Relaxed surfaces of Ba4Sc2Cu7AlO6 (Imm2)

Miller indices refer to the conventional cell with roughly a = 4.1 Å, b = 38.1 Å, c = 4.2 Å. A slab's termination, or an adsorbate's site, needn't be the most stable one. Unless it was free, the lattice is the bulk crystal's, which may come from another functional.

A (010) slab with Ba4Sc2O6 beyond the crystal's formula (AlBa8Cu7O12Sc4), relaxed in r2SCAN:
32
Lattice="4.1493 0 0 0 4.2434 0 0 0 45.3044" pbc="T T F"
Ba 0 4.237 7.932
O 0 2.117 9.557
O 2.075 4.239 9.615
Sc 2.075 2.115 9.943
Ba 0 4.238 11.741
O 2.075 2.117 11.902
O 0 4.24 14.302
Ba 2.075 2.118 14.603
Sc 0 4.241 16.291
O 0 2.12 16.542
O 2.075 0 16.595
Ba 2.075 2.116 18.366
Cu 0 4.127 20.171
Cu 2.075 0.454 21.334
Cu 0 1.99 21.331
Al 2.075 2.558 22.652
Cu 0 4.108 22.652
Cu 2.075 0.454 23.971
Cu 0 1.99 23.973
Cu 0 4.127 25.133
Ba 2.075 2.116 26.939
O 2.075 0 28.709
O 0 2.12 28.762
Sc 0 4.241 29.014
Ba 2.075 2.118 30.702
O 0 4.24 31.003
O 2.075 2.117 33.402
Ba 0 4.238 33.564
Sc 2.075 2.115 35.361
O 0 2.117 35.747
O 2.075 4.239 35.689
Ba 0 4.237 37.372

A (010) slab with AlBa2Cu3 beyond the crystal's formula (Al2Ba6Cu10O6Sc2), relaxed in r2SCAN:
26
Lattice="4.1493 0 0 0 4.2434 0 0 0 43.4998" pbc="T T F"
Ba 0 2.055 9.475
Cu 2.075 4.061 10.928
Cu 2.075 1.892 12.176
Al 0 0.15 12.253
Cu 0 2.31 13.543
Cu 2.075 3.947 13.558
Cu 2.075 1.828 14.669
Ba 0 4.057 16.534
O 0 1.937 18.24
O 2.075 4.057 18.298
Sc 2.075 1.935 18.589
Ba 0 4.057 20.312
O 2.075 1.935 20.553
O 0 4.056 22.947
Ba 2.075 1.936 23.188
Sc 0 4.057 24.911
O 0 1.935 25.202
O 2.075 4.058 25.26
Ba 2.075 1.935 26.966
Cu 0 3.949 28.83
Cu 0 1.825 29.942
Cu 2.075 0.188 29.956
Al 2.075 2.272 31.247
Cu 0 4.013 31.324
Cu 0 1.939 32.572
Ba 2.075 4.177 34.025

A (010) slab with Ba2 beyond the crystal's formula (AlBa6Cu7O6Sc2), relaxed in r2SCAN:
22
Lattice="4.1493 0 0 0 4.2434 0 0 0 37.7442" pbc="T T F"
Ba 0 4.238 8.047
O 0 4.234 10.513
Ba 2.075 2.117 10.94
Sc 0 4.238 12.55
O 0 2.114 12.747
O 2.075 4.24 12.788
Ba 2.075 2.114 14.664
Cu 0 4.137 16.368
Cu 2.075 0.443 17.561
Cu 0 1.992 17.555
Al 2.075 2.552 18.872
Cu 0 4.108 18.872
Cu 2.075 0.443 20.183
Cu 0 1.992 20.19
Cu 0 4.137 21.376
Ba 2.075 2.114 23.08
O 0 2.114 24.997
O 2.075 4.24 24.956
Sc 0 4.238 25.194
Ba 2.075 2.117 26.804
O 0 4.234 27.231
Ba 0 4.238 29.697

A (010) slab with AlBa2Cu7 beyond the crystal's formula (Al2Ba6Cu14O6Sc2), relaxed in r2SCAN:
30
Lattice="4.1493 0 0 0 4.2434 0 0 0 43.4998" pbc="T T F"
Ba 0 0.01 8.162
Cu 2.075 2.03 9.598
Cu 0 2.534 10.849
Cu 2.075 4.118 10.83
Cu 2.075 1.981 12.144
Al 0 0.406 12.17
Cu 0 2.55 13.499
Cu 2.075 4.103 13.5
Cu 2.075 1.994 14.639
Ba 0 4.236 16.538
O 0 2.118 18.241
O 2.075 4.238 18.299
Sc 2.075 2.116 18.589
Ba 0 4.238 20.313
O 2.075 2.116 20.553
O 0 4.237 22.947
Ba 2.075 2.116 23.187
Sc 0 4.238 24.911
O 0 2.116 25.201
O 2.075 4.24 25.259
Ba 2.075 2.115 26.962
Cu 0 4.115 28.861
Cu 2.075 0.428 30
Cu 0 1.982 30
Al 2.075 2.528 31.33
Cu 0 4.103 31.356
Cu 2.075 0.412 32.651
Cu 0 1.996 32.669
Cu 0 4.152 33.902
Ba 2.075 2.132 35.338
